Relaxed surfaces of Pd15S2 (R-3)

Miller indices refer to the conventional cell with roughly a = 7.2 Å, c = 17.4 Å. A slab's termination, or an adsorbate's site, needn't be the most stable one. Unless it was free, the lattice is the bulk crystal's, which may come from another functional.

A (20-25) slab (60 Pd and 8 S atoms), relaxed in RPBE:
68
Lattice="7.4 0 0 -3.7 15.6591 0 0 0 23.3078" pbc="T T F"
Pd 5.348 1.598 7.407
S 3.509 2.913 7.711
Pd -1.744 11.32 7.923
Pd 3.192 12.804 8.04
Pd 2.417 4.875 8.109
Pd -0.133 5.829 8.059
S 0.094 12.679 8.118
Pd -3.674 15.633 8.115
Pd 2.682 0.834 8.207
Pd 4.463 6.858 8.247
Pd -0.818 8.596 8.211
Pd 3.731 9.508 8.346
Pd 1.226 10.686 8.339
Pd 0.354 2.855 8.434
Pd 1.158 14.679 8.352
Pd 5.218 4.193 8.63
Pd -1.73 13.884 9.009
Pd 1.876 7.468 9.223
Pd 5.625 1.273 10.116
Pd 3.171 2.84 10.093
S 0.082 8.399 10.28
Pd 3.831 11.489 10.262
Pd -1.082 10.384 10.405
Pd 0.756 12.602 10.385
Pd 3.601 5.654 10.535
Pd -1.135 6.474 10.498
Pd 3.108 14.247 10.487
Pd 1.167 0.871 10.581
Pd 1.065 4.708 10.603
S -0.127 2.764 10.667
Pd 4.215 8.452 10.781
Pd -0.091 15.258 10.812
Pd 1.757 9.846 10.966
Pd 5.462 3.86 11.543
Pd -1.762 13.072 11.765
Pd 1.943 7.086 12.342
Pd 3.791 1.674 12.496
Pd -0.515 8.48 12.527
S 3.827 14.168 12.641
Pd 6.233 0.402 12.727
Pd 2.635 12.224 12.705
Pd 0.592 2.685 12.82
Pd 4.835 10.458 12.81
Pd 0.099 11.278 12.773
Pd 2.944 4.33 12.923
Pd 4.782 6.548 12.903
Pd -0.131 5.443 13.046
S 3.618 8.533 13.028
Pd 1.775 0 13.192
Pd 0.529 14.091 13.215
Pd 1.824 9.464 14.085
Pd 5.43 3.048 14.298
Pd -1.518 12.739 14.678
Pd 3.346 14.077 14.873
Pd 2.542 2.252 14.956
Pd 2.474 6.246 14.968
Pd -0.031 7.424 14.961
Pd 4.718 0.438 15.1
Pd 4.518 8.335 15.097
Pd -0.763 10.074 15.061
Pd -0.027 1.299 15.193
S 3.606 4.253 15.19
Pd 3.833 11.103 15.249
Pd 1.283 12.057 15.199
Pd 0.508 4.128 15.268
Pd 5.444 5.612 15.385
S 0.191 14.019 15.597
Pd -1.648 15.334 15.901

A (20-25) slab with H added as an adsorbate (1 H, 60 Pd and 8 S atoms), relaxed in RPBE with the first 39 atoms held:
69
Lattice="7.4 0 0 -3.7 15.6591 0 0 0 23.3078" pbc="T T F"
Pd 5.348 1.598 6.157
S 3.509 2.913 6.461
Pd -1.744 11.32 6.673
Pd -0.133 5.829 6.809
Pd 3.192 12.804 6.79
Pd 2.417 4.875 6.859
S 0.094 12.679 6.868
Pd -3.674 15.633 6.865
Pd 2.682 0.834 6.957
Pd 4.463 6.858 6.997
Pd -0.818 8.596 6.961
Pd 3.731 9.508 7.096
Pd 1.226 10.686 7.089
Pd 1.158 14.679 7.102
Pd 0.354 2.855 7.184
Pd 5.218 4.193 7.38
Pd -1.73 13.884 7.759
Pd 1.876 7.468 7.973
Pd 3.171 2.84 8.843
Pd 5.625 1.273 8.866
S 0.082 8.399 9.03
Pd 3.831 11.489 9.012
Pd 0.756 12.602 9.135
Pd -1.135 6.474 9.248
Pd -1.082 10.384 9.155
Pd 3.108 14.247 9.237
Pd 1.167 0.871 9.331
Pd 3.601 5.654 9.285
S -0.127 2.764 9.417
Pd 1.065 4.708 9.353
Pd 4.215 8.452 9.531
Pd -0.091 15.258 9.562
Pd 1.757 9.846 9.716
Pd 5.462 3.86 10.293
Pd -1.762 13.072 10.515
Pd 1.943 7.086 11.092
Pd 3.791 1.674 11.246
Pd -0.515 8.48 11.277
S 3.827 14.168 11.391
Pd 6.232 0.401 11.48
Pd 0.101 11.278 11.52
Pd 2.637 12.224 11.453
Pd 0.588 2.663 11.579
Pd 4.838 10.457 11.561
Pd 2.932 4.326 11.67
Pd 4.785 6.54 11.659
Pd -0.135 5.432 11.755
S 3.624 8.527 11.778
Pd 1.772 0 11.941
Pd 0.529 14.093 11.965
Pd 1.826 9.457 12.829
Pd 5.419 3.054 13.053
Pd -1.516 12.735 13.426
Pd 3.344 14.076 13.621
Pd 2.509 2.24 13.693
Pd 2.56 6.283 13.729
Pd 0.013 7.377 13.745
Pd 4.708 0.441 13.848
Pd 4.556 8.352 13.835
Pd -0.732 10.059 13.808
S 3.572 4.23 13.937
Pd 1.287 12.056 13.946
Pd -0.044 1.309 13.959
Pd 0.523 4.231 14.044
Pd 3.837 11.097 13.999
Pd 5.393 5.619 14.19
S 0.187 14.018 14.347
H -0.196 5.78 14.614
Pd -1.66 15.332 14.648

A (20-25) slab with H added as an adsorbate (1 H, 60 Pd and 8 S atoms), relaxed in RPBE with the first 39 atoms held:
69
Lattice="7.4 0 0 -3.7 15.6591 0 0 0 23.3078" pbc="T T F"
Pd 5.348 1.598 6.157
S 3.509 2.913 6.461
Pd -1.744 11.32 6.673
Pd -0.133 5.829 6.809
Pd 3.192 12.804 6.79
Pd 2.417 4.875 6.859
S 0.094 12.679 6.868
Pd -3.674 15.633 6.865
Pd 2.682 0.834 6.957
Pd 4.463 6.858 6.997
Pd -0.818 8.596 6.961
Pd 3.731 9.508 7.096
Pd 1.226 10.686 7.089
Pd 1.158 14.679 7.102
Pd 0.354 2.855 7.184
Pd 5.218 4.193 7.38
Pd -1.73 13.884 7.759
Pd 1.876 7.468 7.973
Pd 3.171 2.84 8.843
Pd 5.625 1.273 8.866
S 0.082 8.399 9.03
Pd 3.831 11.489 9.012
Pd 0.756 12.602 9.135
Pd -1.135 6.474 9.248
Pd -1.082 10.384 9.155
Pd 3.108 14.247 9.237
Pd 1.167 0.871 9.331
Pd 3.601 5.654 9.285
S -0.127 2.764 9.417
Pd 1.065 4.708 9.353
Pd 4.215 8.452 9.531
Pd -0.091 15.258 9.562
Pd 1.757 9.846 9.716
Pd 5.462 3.86 10.293
Pd -1.762 13.072 10.515
Pd 1.943 7.086 11.092
Pd 3.791 1.674 11.246
Pd -0.515 8.48 11.277
S 3.827 14.168 11.391
Pd 6.245 0.413 11.482
Pd 0.102 11.285 11.518
Pd 2.644 12.221 11.453
Pd 0.624 2.667 11.57
Pd 4.846 10.455 11.561
Pd 2.949 4.332 11.677
Pd 4.776 6.548 11.651
Pd -0.148 5.436 11.76
S 3.622 8.533 11.78
Pd -1.922 15.654 11.94
Pd 0.538 14.1 11.963
Pd 1.834 9.479 12.815
Pd 5.475 3.031 13.03
Pd -1.506 12.742 13.422
Pd 3.358 14.079 13.624
Pd 2.551 2.241 13.703
Pd 0.012 7.403 13.747
Pd 2.586 6.265 13.77
Pd 4.582 8.345 13.827
Pd -0.725 10.075 13.811
Pd 4.741 0.436 13.857
S 3.662 4.212 13.918
Pd 1.303 12.062 13.943
Pd -0.003 1.31 13.957
Pd 0.552 4.219 14.029
Pd 3.853 11.097 13.998
Pd 5.452 5.601 14.138
S 0.205 14.018 14.344
H 0.827 5.956 14.424
Pd -1.634 15.333 14.649
